Relaxed structures from a DFT study of N on O's site in a stack of amorphous SiO2 between Ru(0001) electrodes with 1.1 more O per nm²

They can include metastable forms and reference structures, such as a clean host or a free molecule. Learned potentials proposed many of the starting structures, and made any amorphous part.

A periodic cell (NO73Ru75Si36, net moment 2.3 μB), relaxed in HSE06:
185
Lattice="9.7515 0 0 0.3751 9.7442 0 0.5397 -0.2174 29.5115" pbc="T T T"
Ru 2.302 1.185 0.033
Ru 4.94 1.859 0.004
Ru 0.409 3.19 0.034
Ru 8.357 5.039 0.037
Ru 9.482 0.497 0.074
Ru 7.599 2.536 0.061
Ru 3.101 3.844 0.054
Ru 5.726 4.453 0.066
Ru 1.284 5.748 0.08
Ru 3.766 6.344 0.055
Ru 6.502 7.033 0.079
Ru 9.095 7.706 0.083
Ru 1.985 8.37 0.143
Ru 4.6 8.924 0.078
Ru 7.226 9.61 0.097
Ru 6.464 1.426 2.049
Ru 1.966 2.72 2.046
Ru 1.211 0.134 2.119
Ru 3.843 0.761 2.062
Ru 9.103 2.054 2.092
Ru 4.596 3.358 2.058
Ru 7.207 4.017 2.084
Ru 9.839 4.657 2.088
Ru 2.721 5.302 2.112
Ru 5.35 5.958 2.076
Ru 7.967 6.606 2.094
Ru 0.805 7.236 2.137
Ru 3.493 7.898 2.129
Ru 6.108 8.556 2.107
Ru 8.733 9.208 2.099
Ru 9.474 0.569 4.208
Ru 2.375 1.215 4.202
Ru 4.987 1.852 4.19
Ru 7.604 2.491 4.216
Ru 0.482 3.146 4.215
Ru 3.107 3.792 4.205
Ru 5.722 4.451 4.212
Ru 8.358 5.093 4.217
Ru 1.227 5.741 4.217
Ru 3.872 6.386 4.215
Ru 6.475 7.039 4.22
Ru 9.12 7.688 4.226
Ru 1.974 8.338 4.21
Ru 4.613 9.008 4.204
Ru 7.224 9.659 4.216
Ru 1.231 0.11 6.319
Ru 3.868 0.757 6.327
Ru 9.109 2.07 6.325
Ru 1.974 2.724 6.321
Ru 4.605 3.358 6.345
Ru 7.227 4.009 6.331
Ru 9.849 4.656 6.345
Ru 5.347 5.957 6.343
Ru 7.99 6.589 6.309
Ru 0.878 7.263 6.32
Ru 3.485 7.921 6.338
Ru 6.086 8.568 6.317
Ru 8.748 9.224 6.311
Ru 6.471 1.422 6.364
Ru 2.732 5.309 6.354
Ru 9.508 0.563 8.344
Ru 2.357 1.206 8.349
Ru 6.557 7.107 8.336
Ru 9.063 7.737 8.31
Ru 4.982 1.871 8.363
Ru 7.603 2.481 8.37
Ru 0.524 3.153 8.363
Ru 3.088 3.806 8.356
Ru 5.702 4.416 8.375
Ru 8.339 5.079 8.4
Ru 1.279 5.728 8.367
Ru 3.82 6.39 8.365
Ru 2.015 8.366 8.36
Ru 4.564 8.996 8.37
Ru 7.272 9.629 8.363
O 7.819 7.877 9.94
O 8.091 5.284 10.301
Si 8.092 6.701 11.114
O 9.565 6.916 11.753
O 6.876 6.812 12.113
O 5.495 8.991 12.572
O 2.637 0.525 12.848
N 4.21 6.517 12.761
Si 5.589 7.36 12.973
O 1.708 5.567 13.116
Si 0.665 6.8 13.145
Si 4.167 0.217 13.434
O 1.445 8.187 13.405
Si 3.264 5.603 13.737
O 4.892 1.6 13.876
O 3.925 4.108 14.002
Si 2.357 9.32 14.053
O 9.283 6.707 14.299
O 6.174 7.352 14.497
O 3.874 9.033 14.643
O 10.124 2.679 14.726
O 7.911 4.363 14.691
Si 4.306 2.794 14.838
O 1.156 0.325 15.229
O 2.883 6.134 15.273
Si 8.595 5.747 15.365
O 2.949 2.212 15.467
Si 8.992 3.478 15.536
Si 1.421 1.86 15.671
O 5.332 3.009 16.094
Si 6.22 7.248 16.078
O 9.682 4.84 16.179
O 7.623 6.496 16.39
O 8.453 2.507 16.745
Si 3.377 6.525 16.729
O 6.301 8.718 16.736
O 5.006 6.415 16.763
O 1.143 2.275 17.228
O 2.995 8.051 17.158
Si 5.592 2.705 17.665
O 6.264 1.254 17.947
O 2.673 5.644 17.926
Si 9.501 2.566 18.018
Si 6.17 9.475 18.139
O 4.169 2.787 18.438
O 6.543 3.787 18.385
Si 3.347 8.624 18.624
O 4.642 9.557 18.639
O 9.157 3.995 18.728
O 2.12 9.519 19.112
O 9.56 1.511 19.254
Si 7.691 4.417 19.301
O 6.981 8.664 19.277
O 7.364 5.994 19.352
Si 2.775 5.968 19.523
O 3.644 7.347 19.608
Si 3.608 3.066 19.909
Si 1.181 1 19.972
O 2.235 2.231 20.122
Si 7.492 7.404 20.115
O 3.389 4.642 20.191
O 1.477 6.313 20.422
O 9.051 7.639 20.395
O 7.712 3.836 20.827
O 4.742 2.673 21.023
O 0.86 0.388 21.423
Si 10.043 6.829 21.365
O 6.737 7.263 21.56
O 9.373 5.516 22.048
Si 8.5 4.167 22.183
O 3.562 1.062 22.592
Si 4.64 2.264 22.561
O 10.316 7.872 22.581
O 9.425 2.936 22.723
Si 1.289 9.308 22.793
Si 6.676 7.875 23.042
O 7.736 9.126 23.139
O 5.963 1.62 23.226
O 7.376 4.363 23.326
O 5.216 8.514 23.299
O 2.688 8.742 23.37
O 4.165 3.512 23.491
Si 4.034 9.546 23.588
O 0.511 0.693 23.913
Si 6.932 0.643 24.065
Si 9.505 2.11 24.118
O 6.931 6.762 24.201
O 8.052 1.631 24.637
Si 7.09 5.212 24.652
Si 4.246 4.121 24.978
O 3.789 0.485 25.062
O 3.3 5.4 25.183
O 6.292 -0.13 25.332
O 10.09 3.097 25.285
O 5.748 4.597 25.331
O 8.266 5.008 25.743
O 3.693 2.978 26.033
Si 9.637 4.324 26.277
O 0.975 5.535 26.293
Si 3.845 1.424 26.354
Si 2.505 6.033 26.44
O 2.731 7.66 26.395
Si 5.987 -0.198 26.894
O 5.288 1.294 27.184
O 2.757 0.619 27.305
O 5.069 8.568 27.33
Si 3.354 8.66 27.537
O 7.697 9.17 27.646
O 9.457 3.744 27.802
O 3.08 5.464 27.872
